Relaxed structures from a DFT study of a regular O atom near the interface of amorphous Al2O3 on ZnO(11-20)

They can include metastable forms and reference structures, such as a clean host or a free molecule. Learned potentials proposed many of the starting structures, and made any amorphous part.

A reaction's end (Al50HO139Zn64, charge +1), relaxed in r2SCAN:
254
Lattice="11.2082 0 0 0 10.4233 0 0 0 24.4161" pbc="T T T"
Zn 7.564 2.538 0.297
O 7.592 4.774 0.453
O 3.907 7.183 0.533
O 9.664 1.759 0.609
Zn 3.794 5.19 0.638
O 7.555 10.104 0.561
Zn 9.561 10.213 0.599
Zn 1.861 2.628 0.804
O 1.852 4.627 0.773
Zn 1.958 7.933 0.778
Zn 7.634 7.986 0.796
O 1.968 9.834 0.806
Zn 3.716 0.084 0.94
O 3.774 2.091 0.857
O 9.473 7.315 0.861
Zn 9.374 5.328 1.054
O 6.763 2.139 2.138
Zn 6.662 5.248 2.145
Zn 6.732 0.153 2.293
Zn 10.365 2.514 2.29
O 4.779 4.668 2.252
O 6.696 7.225 2.321
Zn 4.832 7.835 2.252
O 4.886 9.827 2.323
O 10.378 9.806 2.349
O 1.049 1.98 2.405
Zn 4.89 2.7 2.388
O 10.417 4.518 2.409
O 1.121 7.196 2.446
Zn 1.038 10.415 2.378
Zn 1.051 5.248 2.499
Zn 10.493 7.86 2.465
O 7.592 4.626 3.809
O 3.935 1.982 3.934
O 9.479 1.978 3.946
Zn 7.63 2.648 3.855
Zn 3.91 5.243 3.94
O 3.93 7.218 3.893
O 7.612 9.815 3.875
Zn 9.479 0 3.988
Zn 2.053 2.582 3.998
O 2.059 4.563 4.004
Zn 9.464 5.192 4.043
O 9.491 7.167 4.002
Zn 2.066 7.846 4.04
Zn 7.625 7.827 3.952
O 2.044 9.817 3.986
Zn 3.917 10.419 3.963
O 6.731 1.973 5.484
O 4.845 4.575 5.533
Zn 6.714 5.198 5.496
Zn 6.721 10.412 5.542
O 1.114 1.956 5.602
Zn 4.861 2.596 5.569
Zn 10.451 2.568 5.567
O 10.452 4.548 5.593
Zn 1.111 5.182 5.632
O 1.116 7.161 5.621
O 6.719 7.173 5.568
Zn 4.854 7.801 5.553
Zn 10.453 7.789 5.614
O 4.858 9.776 5.551
O 10.439 9.768 5.577
Zn 1.099 10.401 5.611
Zn 7.672 2.553 7.129
O 7.656 4.533 7.093
O 7.661 9.745 7.133
O 3.933 1.938 7.164
O 9.537 1.919 7.187
Zn 2.062 2.56 7.229
O 2.058 4.537 7.222
Zn 9.527 5.149 7.239
Zn 3.921 5.171 7.179
O 3.929 7.149 7.166
O 9.523 7.128 7.212
Zn 2.058 7.771 7.25
Zn 7.658 7.768 7.201
O 2.051 9.749 7.2
Zn 3.917 10.381 7.174
Zn 9.527 10.362 7.237
Zn 6.732 5.142 8.726
O 6.765 1.9 8.755
Zn 4.902 2.546 8.772
Zn 10.483 2.505 8.814
O 4.861 4.526 8.786
O 10.471 4.485 8.827
O 6.741 7.119 8.833
Zn 10.481 7.738 8.819
Zn 4.872 7.757 8.793
O 4.874 9.731 8.759
O 10.467 9.714 8.843
Zn 6.748 10.34 8.783
Zn 1.117 10.364 8.828
O 1.158 1.921 8.858
Zn 1.128 5.121 8.866
O 1.141 7.105 8.867
O 7.682 4.472 10.291
O 7.709 9.663 10.345
O 9.591 1.812 10.435
O 3.994 1.919 10.383
Zn 7.733 2.492 10.358
Zn 3.929 5.122 10.414
O 3.965 7.102 10.412
O 9.566 7.052 10.414
O 2.058 9.696 10.396
Zn 3.91 10.357 10.358
Zn 2.124 2.529 10.48
O 2.057 4.519 10.484
Zn 9.556 5.059 10.487
Zn 2.095 7.73 10.467
Zn 7.7 7.696 10.453
Zn 9.584 10.239 10.551
O 4.936 9.723 11.913
O 6.8 1.816 12.024
Zn 10.639 2.354 12.005
Zn 6.82 5.073 11.968
Zn 4.88 7.732 12.048
Zn 6.825 10.21 12.046
O 1.313 1.777 12.136
Zn 4.896 2.475 12.054
O 10.536 4.333 12.07
O 4.919 4.497 12.06
Zn 10.473 7.598 12.072
Zn 1.21 10.225 12.137
Zn 1.168 5.08 12.217
O 1.229 7.14 12.235
O 6.734 7.054 12.219
O 10.536 9.585 12.202
O 8.016 4.116 13.104
O 9.223 6.501 13.19
O 8.08 9.252 13.171
O 2.673 9.398 13.203
O 9.306 1.521 13.419
O 3.74 1.598 13.372
Al 7.758 2.435 13.415
O 2.486 4.163 13.375
O 3.77 6.767 13.399
Al 4.162 10.311 13.499
Al 9.661 4.817 13.631
Al 4.029 5.008 13.565
Al 7.854 7.552 13.567
Al 2.304 7.744 13.582
Al 2.184 2.396 13.735
Al 9.598 9.939 13.893
O 0.574 2.873 14.357
O 0.209 5.532 14.35
O 5.535 9.969 14.467
O 11.097 0.266 14.617
O 6.803 1.999 14.826
Al 10.394 1.952 14.845
O 9.952 8.338 14.82
O 4.918 4.217 14.855
O 9.506 3.714 15.072
Al 11.147 7.063 15.143
O 1.37 8.109 15.093
Al 1.27 4.337 15.313
O 7.524 7.337 15.33
Al 6.787 0.263 15.386
O 8.547 10.355 15.527
O 2.436 0.347 15.731
O 2.719 5.544 15.722
Al 0.99 9.85 15.707
O 2.508 2.981 15.786
Al 6.159 3.227 15.946
Al 3.774 4.152 16.256
O 6.864 4.865 16.263
O 4.968 7.708 16.338
Al 8.981 7.842 16.261
Al 6.312 6.54 16.419
O 10.101 1.837 16.61
O 10.295 6.67 16.64
Al 9.922 3.596 16.778
Al 3.164 1.504 16.852
O 4.655 2.686 16.937
O 0.33 4.363 16.89
Al 3.429 6.74 16.985
O 6.333 0.084 17.076
Al 9.434 0.205 17.092
O 11.073 9.747 17.212
O 7.263 2.773 17.381
O 4.528 5.364 17.484
Al 5.017 9.131 17.619
O 1.714 6.817 17.745
O 8.697 8.787 17.707
O 3.945 0.081 17.871
Al 7.383 4.593 17.943
Al 0.169 5.915 17.973
O 7.165 6.576 18.026
Al 6.998 1.279 18.241
O 9.168 4.465 18.18
O 2.127 1.589 18.421
O 3.857 7.908 18.413
O 8.651 0.748 18.636
O 2.741 4.141 18.856
Al 7.558 8.082 18.879
Al 11.083 9.053 18.858
Al 4.468 4.479 19.038
Al 1.306 3.026 19.083
O 10.67 7.322 19.13
Al 2.818 0.144 19.192
Al 2.342 7.671 19.155
O 6.125 9.105 19.153
O 6.239 4.192 19.293
O 1.607 9.261 19.319
O 10.841 2.369 19.355
O 0.378 4.751 19.42
Al 9.966 3.918 19.715
O 6.278 1.488 19.949
Al 9.647 1.265 20.093
O 10.35 9.939 20.221
O 8.631 2.819 20.334
Al 5.698 10.263 20.446
O 2.138 6.664 20.5
O 8.115 7.687 20.518
Al 6.95 3.15 20.575
Al 2.233 4.817 20.631
Al 9.78 7.026 20.627
O 3.891 10.313 20.668
O 4.106 4.744 20.774
O 1.718 3.035 20.866
O 9.589 5.242 20.986
H 10.128 5.1 21.798
O 10.979 7.587 21.805
O 6.614 9.64 21.834
O 6.761 4.375 21.907
O 10.113 1.204 21.982
Al 10.848 9.969 21.977
O 1.346 0.181 22.05
Al 5.153 5.098 22.105
Al 7.044 7.777 22.133
Al 1.616 1.988 22.214
O 5.394 6.848 22.17
Al 1.568 7.09 22.159
O 1.738 5.262 22.347
Al 3.101 10.125 22.342
O 2.881 8.281 22.555
O 3.263 1.594 22.733
O 8.365 6.75 22.867
O 8.682 3.231 23.129
Al 8.149 4.906 23.089
Al 10.091 2.293 23.382
Al 4.527 7.943 23.424
O 10.135 9.222 23.44
O 0.642 2.801 23.51
O 4.543 4.188 23.517
O 6.084 1.577 23.616
O 10.263 5.286 23.625
Al 10.201 7.357 23.569
O 4.475 9.824 23.571
Al 6.32 10.17 23.592
Al 4.519 2.407 23.674
Al 0.82 5.063 23.8
O 6.339 8.271 23.826
O 0.844 6.974 23.938

A reaction's end (Al50HO139Zn64, charge +1), relaxed in r2SCAN:
254
Lattice="11.2082 0 0 0 10.4233 0 0 0 24.4161" pbc="T T T"
O 9.496 1.859 0.517
Zn 7.506 2.571 0.531
O 3.989 7.201 0.514
O 7.554 10.098 0.616
Zn 9.538 10.265 0.565
O 7.611 4.496 0.745
Zn 3.961 5.2 0.679
Zn 1.884 2.643 0.803
O 9.473 7.354 0.816
Zn 7.636 8.002 0.844
O 2.017 9.916 0.818
O 3.812 2.119 0.857
O 2.01 4.674 0.859
Zn 2.083 8.029 0.867
Zn 3.782 0.118 0.953
Zn 9.263 5.349 1.029
Zn 10.317 2.583 2.244
O 6.682 2.049 2.307
O 4.793 4.662 2.344
Zn 6.692 5.191 2.282
O 6.714 7.195 2.346
Zn 4.855 7.811 2.291
O 10.374 9.842 2.298
Zn 1.031 0.044 2.369
Zn 6.715 0.096 2.365
O 1 2.03 2.389
O 10.412 4.567 2.401
O 1.131 7.216 2.425
Zn 10.495 7.883 2.429
O 4.871 9.793 2.359
Zn 4.851 2.698 2.457
Zn 1.035 5.257 2.536
O 9.475 1.98 3.913
Zn 7.619 2.637 3.937
O 7.61 4.606 3.948
O 3.91 7.217 3.909
O 7.628 9.778 3.923
Zn 9.483 0.005 3.964
O 3.869 1.968 3.971
Zn 1.999 2.594 4.005
O 2.035 4.571 4.039
Zn 3.88 5.244 3.993
Zn 9.476 5.195 4.042
O 9.511 7.177 3.975
Zn 7.637 7.798 3.989
Zn 2.046 7.852 4.049
O 2.008 9.821 3.978
Zn 3.885 10.41 3.98
O 6.698 1.949 5.54
O 1.081 1.953 5.611
Zn 4.833 2.583 5.588
Zn 10.422 2.568 5.554
O 10.439 4.544 5.608
O 4.824 4.561 5.57
Zn 6.687 5.193 5.574
O 1.101 7.164 5.624
O 6.701 7.168 5.591
Zn 4.839 7.798 5.569
Zn 10.438 7.792 5.608
O 4.839 9.769 5.559
O 10.422 9.769 5.564
Zn 1.078 10.402 5.613
Zn 6.707 10.393 5.565
Zn 1.088 5.186 5.662
O 7.644 4.522 7.148
O 3.903 1.931 7.181
O 9.518 1.913 7.177
Zn 7.654 2.546 7.161
Zn 2.037 2.556 7.23
O 2.038 4.532 7.24
Zn 9.508 5.144 7.245
Zn 3.895 5.167 7.204
O 3.907 7.143 7.172
O 9.509 7.124 7.203
Zn 7.646 7.764 7.221
O 2.031 9.745 7.196
O 7.649 9.735 7.153
Zn 3.896 10.378 7.178
Zn 9.511 10.358 7.228
Zn 2.04 7.77 7.254
O 6.74 1.889 8.775
Zn 4.883 2.541 8.778
Zn 10.464 2.501 8.803
O 4.842 4.519 8.8
O 10.453 4.478 8.831
Zn 6.707 5.14 8.758
O 6.72 7.114 8.844
Zn 10.463 7.734 8.812
Zn 4.854 7.755 8.794
O 4.856 9.725 8.754
O 10.449 9.708 8.833
Zn 6.728 10.333 8.794
Zn 1.095 10.361 8.823
O 1.135 1.915 8.857
Zn 1.103 5.119 8.875
O 1.121 7.101 8.864
O 7.666 4.464 10.307
O 7.694 9.654 10.348
Zn 3.885 10.358 10.344
O 9.575 1.803 10.423
O 3.974 1.916 10.386
Zn 7.72 2.487 10.361
Zn 3.904 5.118 10.419
O 9.549 7.045 10.404
O 3.943 7.096 10.405
O 2.038 9.689 10.388
Zn 2.107 2.526 10.47
O 2.035 4.515 10.486
Zn 9.536 5.054 10.485
Zn 2.077 7.727 10.461
Zn 7.686 7.691 10.456
Zn 9.566 10.232 10.54
O 4.916 9.715 11.886
O 6.785 1.807 12.016
Zn 10.627 2.346 11.986
Zn 6.798 5.065 11.976
Zn 4.867 7.728 12.033
Zn 6.805 10.202 12.043
O 1.299 1.765 12.12
Zn 4.885 2.473 12.05
O 10.519 4.322 12.06
O 4.899 4.493 12.053
Zn 10.459 7.587 12.062
Zn 1.191 10.216 12.129
Zn 1.145 5.077 12.212
O 6.717 7.048 12.212
O 1.214 7.136 12.226
O 10.52 9.572 12.185
O 7.997 4.108 13.105
O 9.206 6.49 13.174
O 8.068 9.243 13.162
O 2.657 9.396 13.196
O 9.298 1.508 13.396
O 3.728 1.589 13.362
Al 7.751 2.424 13.402
O 2.467 4.153 13.362
O 3.758 6.765 13.379
Al 4.151 10.302 13.471
Al 9.646 4.806 13.619
Al 4.006 5.007 13.555
Al 7.84 7.543 13.552
Al 2.292 7.74 13.568
Al 2.17 2.383 13.71
Al 9.592 9.925 13.872
O 0.569 2.859 14.339
O 0.196 5.528 14.329
O 5.534 9.943 14.417
O 11.098 0.249 14.588
Al 10.391 1.933 14.819
O 6.782 1.976 14.798
O 4.903 4.19 14.821
O 9.946 8.327 14.806
O 9.506 3.69 15.047
Al 11.143 7.054 15.133
O 1.366 8.102 15.083
Al 6.785 0.235 15.337
Al 1.268 4.332 15.281
O 7.516 7.33 15.312
O 8.549 10.36 15.5
O 2.42 0.355 15.74
O 2.722 5.546 15.667
Al 0.987 9.845 15.691
O 2.491 2.985 15.784
Al 6.136 3.207 15.915
Al 3.767 4.149 16.221
O 6.833 4.856 16.225
Al 8.973 7.823 16.244
O 4.958 7.701 16.301
Al 6.304 6.538 16.398
O 10.124 1.817 16.587
O 10.285 6.659 16.626
Al 9.957 3.575 16.744
Al 3.141 1.519 16.857
O 4.636 2.688 16.922
O 0.343 4.372 16.861
Al 3.417 6.743 16.938
O 6.316 0.038 17.022
Al 9.443 0.191 17.064
O 11.082 9.747 17.195
O 7.239 2.737 17.334
O 4.494 5.363 17.451
Al 5.001 9.126 17.587
O 1.712 6.813 17.703
O 8.694 8.79 17.672
O 3.937 0.087 17.859
Al 7.39 4.573 17.88
Al 0.167 5.916 17.955
O 7.174 6.572 17.997
O 9.153 4.407 18.096
Al 6.991 1.23 18.165
O 3.852 7.902 18.376
O 2.136 1.631 18.466
O 8.648 0.739 18.603
Al 11.107 9.078 18.848
O 2.724 4.185 18.917
Al 7.571 8.082 18.854
Al 4.454 4.506 19.011
Al 1.287 3.075 19.138
O 10.706 7.359 19.106
Al 2.335 7.666 19.112
O 6.122 9.086 19.119
Al 2.826 0.162 19.192
O 6.213 4.183 19.2
O 1.629 9.266 19.306
O 10.828 2.4 19.382
O 0.322 4.775 19.401
Al 9.914 3.962 19.688
O 6.242 1.45 19.852
Al 9.632 1.279 20.066
O 10.388 9.979 20.205
O 8.581 2.796 20.312
Al 6.88 3.07 20.408
Al 5.707 10.237 20.409
O 2.153 6.664 20.47
O 8.157 7.79 20.504
Al 9.808 7.005 20.589
O 3.918 10.325 20.647
Al 2.319 4.841 20.699
O 9.309 5.313 20.711
O 4.171 4.751 20.775
O 1.708 3.107 20.937
O 6.775 4.255 21.78
O 11.019 7.527 21.8
O 6.633 9.685 21.82
O 1.399 0.195 22.019
O 10.042 1.213 21.976
Al 10.875 10.038 21.955
Al 5.225 5.084 22.106
Al 1.651 7.176 22.113
Al 7.132 7.815 22.107
Al 1.703 1.988 22.238
Al 8.364 4.982 22.171
O 5.504 6.827 22.157
Al 3.178 10.145 22.328
O 1.944 5.367 22.437
O 3.011 8.313 22.483
O 3.369 1.604 22.703
O 8.469 6.696 22.773
O 9.278 3.732 22.94
Al 10.16 2.313 23.344
H 10.087 4.608 23.424
Al 4.619 7.952 23.401
O 10.164 9.265 23.405
O 4.64 4.196 23.529
O 0.717 2.584 23.586
Al 10.282 7.42 23.558
O 4.548 9.842 23.595
Al 6.381 10.197 23.598
O 6.185 1.615 23.668
Al 4.598 2.42 23.693
O 6.444 8.281 23.782
O 10.6 5.417 23.907
O 0.997 7.198 23.923
Al 1.136 5.383 23.95

A reaction's end (Al50HO139Zn64, charge +1), relaxed in HSE06:
254
Lattice="11.2082 0 0 0 10.4233 0 0 0 24.4161" pbc="T T T"
Zn 7.571 2.519 0.284
O 7.594 4.761 0.442
O 3.917 7.177 0.51
O 7.552 10.082 0.542
O 9.655 1.759 0.585
Zn 3.808 5.178 0.616
Zn 9.56 10.209 0.575
O 3.775 2.085 0.83
Zn 1.857 2.623 0.774
O 1.857 4.629 0.751
O 9.483 7.31 0.829
Zn 1.973 7.93 0.768
Zn 7.634 7.961 0.766
O 1.98 9.827 0.807
Zn 3.728 0.077 0.912
Zn 9.394 5.316 0.999
O 6.761 2.128 2.135
Zn 6.666 5.236 2.144
O 4.781 4.661 2.24
Zn 4.84 7.83 2.242
Zn 6.731 0.14 2.276
Zn 10.368 2.512 2.276
O 6.704 7.217 2.303
O 4.881 9.823 2.312
O 10.379 9.804 2.329
O 1.052 1.983 2.384
Zn 4.885 2.689 2.367
O 10.411 4.521 2.385
O 1.121 7.192 2.429
Zn 10.49 7.856 2.441
Zn 1.043 10.415 2.367
Zn 1.05 5.241 2.479
O 7.593 4.62 3.811
O 3.935 1.982 3.924
O 9.483 1.976 3.933
Zn 7.631 2.64 3.852
Zn 3.91 5.237 3.931
O 3.933 7.216 3.885
Zn 7.627 7.822 3.942
O 7.611 9.813 3.869
Zn 2.05 2.581 3.986
O 2.054 4.565 3.991
Zn 9.468 5.189 4.023
O 9.496 7.169 3.987
Zn 2.065 7.841 4.025
O 2.041 9.815 3.981
Zn 3.917 10.415 3.957
Zn 9.482 10.418 3.972
O 6.731 1.974 5.486
O 4.841 4.576 5.532
Zn 6.713 5.195 5.5
Zn 6.722 10.409 5.538
O 1.115 1.958 5.596
Zn 4.858 2.593 5.564
Zn 10.449 2.567 5.562
O 10.447 4.55 5.584
Zn 1.111 5.181 5.626
O 1.118 7.163 5.614
O 6.721 7.174 5.561
Zn 4.853 7.799 5.551
Zn 10.452 7.787 5.606
O 4.855 9.777 5.551
O 10.437 9.77 5.57
Zn 1.1 10.4 5.607
Zn 7.669 2.554 7.136
O 7.651 4.538 7.104
O 7.657 9.75 7.139
O 3.935 1.943 7.168
O 9.538 1.924 7.186
Zn 2.06 2.561 7.227
O 2.054 4.541 7.223
Zn 3.92 5.172 7.184
Zn 9.525 5.15 7.234
O 9.526 7.133 7.21
O 3.931 7.153 7.17
Zn 2.057 7.771 7.246
Zn 7.657 7.769 7.2
O 2.048 9.753 7.202
Zn 3.918 10.381 7.179
Zn 9.527 10.364 7.233
Zn 6.728 5.146 8.74
O 6.763 1.908 8.769
Zn 4.897 2.55 8.783
Zn 10.481 2.511 8.818
O 4.855 4.533 8.799
O 10.465 4.494 8.832
O 6.742 7.126 8.838
Zn 10.479 7.74 8.824
Zn 4.87 7.761 8.801
O 4.869 9.738 8.771
O 10.463 9.72 8.847
Zn 6.745 10.345 8.791
Zn 1.116 10.366 8.833
O 1.157 1.927 8.861
Zn 1.126 5.125 8.871
O 1.142 7.112 8.87
O 7.669 4.483 10.314
O 9.588 1.825 10.443
O 3.994 1.926 10.4
Zn 7.726 2.501 10.378
Zn 3.926 5.128 10.434
O 3.968 7.111 10.428
O 9.563 7.063 10.424
O 2.056 9.704 10.407
O 7.698 9.673 10.363
Zn 3.913 10.361 10.379
Zn 2.121 2.53 10.488
O 2.053 4.524 10.493
Zn 9.545 5.068 10.492
Zn 2.097 7.737 10.473
Zn 7.697 7.705 10.464
Zn 9.575 10.251 10.552
O 4.929 9.725 11.942
O 6.797 1.829 12.05
Zn 10.626 2.364 12.022
Zn 6.807 5.077 11.998
O 1.302 1.784 12.146
Zn 4.886 2.483 12.079
O 10.528 4.343 12.079
O 4.901 4.507 12.094
Zn 10.466 7.609 12.085
Zn 4.877 7.73 12.075
Zn 1.205 10.231 12.148
Zn 6.818 10.221 12.065
Zn 1.162 5.083 12.225
O 1.223 7.147 12.241
O 6.738 7.062 12.241
O 10.523 9.595 12.213
O 8.015 4.122 13.121
O 9.226 6.507 13.211
O 8.069 9.258 13.195
O 2.664 9.399 13.219
O 9.298 1.527 13.432
O 3.723 1.598 13.383
Al 7.756 2.446 13.44
O 2.468 4.166 13.401
O 3.754 6.771 13.415
Al 4.148 10.315 13.519
Al 9.66 4.819 13.639
Al 4.007 5.014 13.6
Al 7.859 7.557 13.587
Al 2.29 7.747 13.589
Al 2.171 2.394 13.746
Al 9.588 9.944 13.904
O 0.566 2.871 14.367
O 0.206 5.537 14.355
O 5.515 9.986 14.494
O 11.084 0.27 14.626
O 6.796 2.004 14.842
O 9.943 8.344 14.831
Al 10.386 1.954 14.853
O 4.909 4.21 14.87
O 9.504 3.713 15.073
Al 11.135 7.064 15.145
O 1.353 8.113 15.093
Al 1.272 4.34 15.302
O 7.527 7.332 15.345
Al 6.781 0.269 15.397
O 8.54 10.363 15.537
O 2.415 0.353 15.738
O 2.729 5.545 15.715
Al 0.976 9.851 15.708
O 2.502 2.981 15.792
Al 6.142 3.226 15.962
Al 3.764 4.149 16.267
O 6.854 4.859 16.272
O 4.978 7.698 16.347
Al 8.98 7.844 16.272
Al 6.318 6.534 16.432
O 10.099 1.845 16.614
O 10.291 6.671 16.641
Al 9.931 3.603 16.774
Al 3.151 1.505 16.855
O 0.331 4.371 16.877
O 4.639 2.693 16.958
Al 3.435 6.737 16.984
O 6.334 0.08 17.086
Al 9.436 0.213 17.089
O 11.064 9.749 17.21
O 7.249 2.767 17.388
O 4.521 5.362 17.49
Al 5.014 9.128 17.614
O 1.714 6.809 17.729
O 8.698 8.78 17.718
O 3.942 0.078 17.856
Al 7.381 4.581 17.944
Al 0.172 5.909 17.964
O 7.17 6.564 18.032
Al 7.003 1.271 18.242
O 9.167 4.455 18.172
O 2.128 1.58 18.428
O 3.84 7.917 18.397
O 8.656 0.746 18.632
O 2.737 4.129 18.85
Al 7.557 8.072 18.878
Al 11.07 9.049 18.851
Al 4.465 4.456 19.025
Al 1.308 3.019 19.088
O 10.675 7.318 19.123
Al 2.326 7.667 19.135
O 6.12 9.089 19.145
Al 2.818 0.128 19.176
O 6.234 4.179 19.29
O 1.597 9.256 19.302
O 10.844 2.368 19.355
O 0.377 4.743 19.405
Al 9.969 3.914 19.706
O 6.284 1.474 19.945
Al 9.651 1.264 20.086
O 10.35 9.939 20.214
O 8.632 2.814 20.321
Al 5.697 10.25 20.432
O 2.135 6.658 20.479
O 8.119 7.678 20.513
Al 6.952 3.135 20.558
Al 2.238 4.814 20.617
Al 9.783 7.013 20.616
O 3.893 10.303 20.647
O 4.104 4.735 20.754
O 1.717 3.039 20.865
O 9.594 5.235 20.971
H 10.099 5.095 21.802
O 10.982 7.572 21.79
O 6.61 9.624 21.816
O 6.748 4.346 21.896
O 1.352 0.17 22.031
O 10.114 1.203 21.969
Al 10.851 9.973 21.963
Al 5.146 5.08 22.085
Al 1.576 7.093 22.133
Al 7.042 7.759 22.115
Al 1.622 1.973 22.197
O 5.397 6.826 22.158
O 1.765 5.271 22.335
Al 3.108 10.115 22.317
O 2.895 8.276 22.525
O 3.27 1.577 22.708
O 8.353 6.721 22.851
O 8.702 3.246 23.114
Al 8.109 4.892 23.075
Al 10.1 2.296 23.365
Al 4.531 7.933 23.401
O 10.141 9.216 23.416
O 0.653 2.759 23.498
O 4.546 4.167 23.495
Al 10.217 7.351 23.545
O 4.48 9.812 23.549
O 6.088 1.559 23.604
O 10.3 5.295 23.601
Al 6.323 10.153 23.571
Al 4.524 2.389 23.651
Al 0.848 5.103 23.785
O 6.34 8.258 23.799
O 0.864 6.991 23.912
